Relaxed crystal structures

ZrNbZn4 (F-43m), relaxed in r2SCAN:
{"group": "F-43m", "cell": {"a": 7.216}, "sites": [["Zr", "4a", 0, 0, 0], ["Nb", "4c", 0.25, 0.25, 0.25], ["Zn", "16e", 0.6245, 0.6245, 0.6245]]}

HfTaZn4 (F-43m), relaxed in r2SCAN:
{"group": "F-43m", "cell": {"a": 7.164}, "sites": [["Hf", "4a", 0, 0, 0], ["Ta", "4c", 0.25, 0.25, 0.25], ["Zn", "16e", 0.6246, 0.6246, 0.6246]]}

ZrNbZn4 (F-43m), relaxed in PBEsol:
{"group": "F-43m", "cell": {"a": 7.153}, "sites": [["Zr", "4a", 0, 0, 0], ["Nb", "4c", 0.25, 0.25, 0.25], ["Zn", "16e", 0.6246, 0.6246, 0.6246]]}

Ta2CuZn3 (R-3m), relaxed in r2SCAN:
{"group": "R-3m", "cell": {"a": 4.965, "c": 12.031}, "sites": [["Ta", "6c", 0, 0, 0.3757], ["Cu", "3a", 0, 0, 0], ["Zn", "9d", 0.5, 0, 0.5]]}

HfTaZn4 (P-6m2), relaxed in r2SCAN:
{"group": "P-6m2", "cell": {"a": 5.097, "c": 8.175}, "sites": [["Ta", "2h", "1/3", "2/3", 0.1761], ["Hf", "2i", "2/3", "1/3", 0.3116], ["Zn", "2g", 0, 0, 0.2493], ["Zn", "3j", 0.8288, 0.1712, 0], ["Zn", "3k", 0.1729, 0.8271, 0.5]]}

Nb2AuZn3 (R-3m), relaxed in r2SCAN:
{"group": "R-3m", "cell": {"a": 5.063, "c": 12.589}, "sites": [["Nb", "6c", 0, 0, 0.3775], ["Au", "3a", 0, 0, 0], ["Zn", "9d", 0.5, 0, 0.5]]}

Nb2CuZn3 (R-3m), relaxed in r2SCAN:
{"group": "R-3m", "cell": {"a": 4.995, "c": 12.041}, "sites": [["Nb", "6c", 0, 0, 0.3763], ["Cu", "3a", 0, 0, 0], ["Zn", "9d", 0.5, 0, 0.5]]}

ZrAu2Zn (Fm-3m), relaxed in PBEsol:
{"group": "Fm-3m", "cell": {"a": 6.528}, "sites": [["Zr", "4a", 0, 0, 0], ["Zn", "4b", 0.5, 0.5, 0.5], ["Au", "8c", 0.25, 0.25, 0.25]]}

Mo2Tc3Ag3Zn4 (P4/mmm), relaxed in r2SCAN:
{"group": "P4/mmm", "cell": {"a": 3.061, "c": 19.396}, "sites": [["Tc", "1a", 0, 0, 0], ["Tc", "2h", 0.5, 0.5, 0.0849], ["Mo", "2g", 0, 0, 0.1588], ["Zn", "2h", 0.5, 0.5, 0.2446], ["Ag", "2g", 0, 0, 0.3289], ["Zn", "2h", 0.5, 0.5, 0.4152], ["Ag", "1b", 0, 0, 0.5]]}

NbRhZn2 (F-43m), relaxed in r2SCAN:
{"group": "F-43m", "cell": {"a": 6.167}, "sites": [["Nb", "4a", 0, 0, 0], ["Rh", "4c", 0.25, 0.25, 0.25], ["Zn", "4b", 0.5, 0.5, 0.5], ["Zn", "4d", 0.75, 0.75, 0.75]]}

ReZn (P-3m1), relaxed in r2SCAN:
{"group": "P-3m1", "cell": {"a": 2.765, "c": 17.414}, "sites": [["Re", "2d", "1/3", "2/3", 0.0675], ["Re", "2d", "1/3", "2/3", 0.8118], ["Zn", "2d", "1/3", "2/3", 0.3161], ["Zn", "2d", "1/3", "2/3", 0.5614]]}

ReZn (P-6m2), relaxed in PBEsol:
{"group": "P-6m2", "cell": {"a": 2.751, "c": 21.717}, "sites": [["Re", "1a", 0, 0, 0], ["Re", "2h", "1/3", "2/3", 0.1038], ["Re", "2g", 0, 0, 0.2021], ["Zn", "2h", "1/3", "2/3", 0.3037], ["Zn", "2g", 0, 0, 0.4018], ["Zn", "1d", "1/3", "2/3", 0.5]]}

ReZn (P-6m2), relaxed in PBEsol:
{"group": "P-6m2", "cell": {"a": 2.752, "c": 13.02}, "sites": [["Re", "1a", 0, 0, 0], ["Re", "2h", "1/3", "2/3", 0.1668], ["Zn", "2g", 0, 0, 0.3359], ["Zn", "1d", "1/3", "2/3", 0.5]]}

ReZn (P-6m2), relaxed in PBEsol:
{"group": "P-6m2", "cell": {"a": 2.751, "c": 30.457}, "sites": [["Re", "1a", 0, 0, 0], ["Re", "2h", "1/3", "2/3", 0.0726], ["Re", "2g", 0, 0, 0.1474], ["Re", "2h", "1/3", "2/3", 0.2171], ["Zn", "2g", 0, 0, 0.2896], ["Zn", "2h", "1/3", "2/3", 0.3596], ["Zn", "2g", 0, 0, 0.4299], ["Zn", "1d", "1/3", "2/3", 0.5]]}

ReZn (P-6m2), relaxed in r2SCAN:
{"group": "P-6m2", "cell": {"a": 2.76, "c": 21.809}, "sites": [["Re", "1a", 0, 0, 0], ["Re", "2h", "1/3", "2/3", 0.104], ["Re", "2g", 0, 0, 0.202], ["Zn", "2h", "1/3", "2/3", 0.3038], ["Zn", "2g", 0, 0, 0.4018], ["Zn", "1d", "1/3", "2/3", 0.5]]}
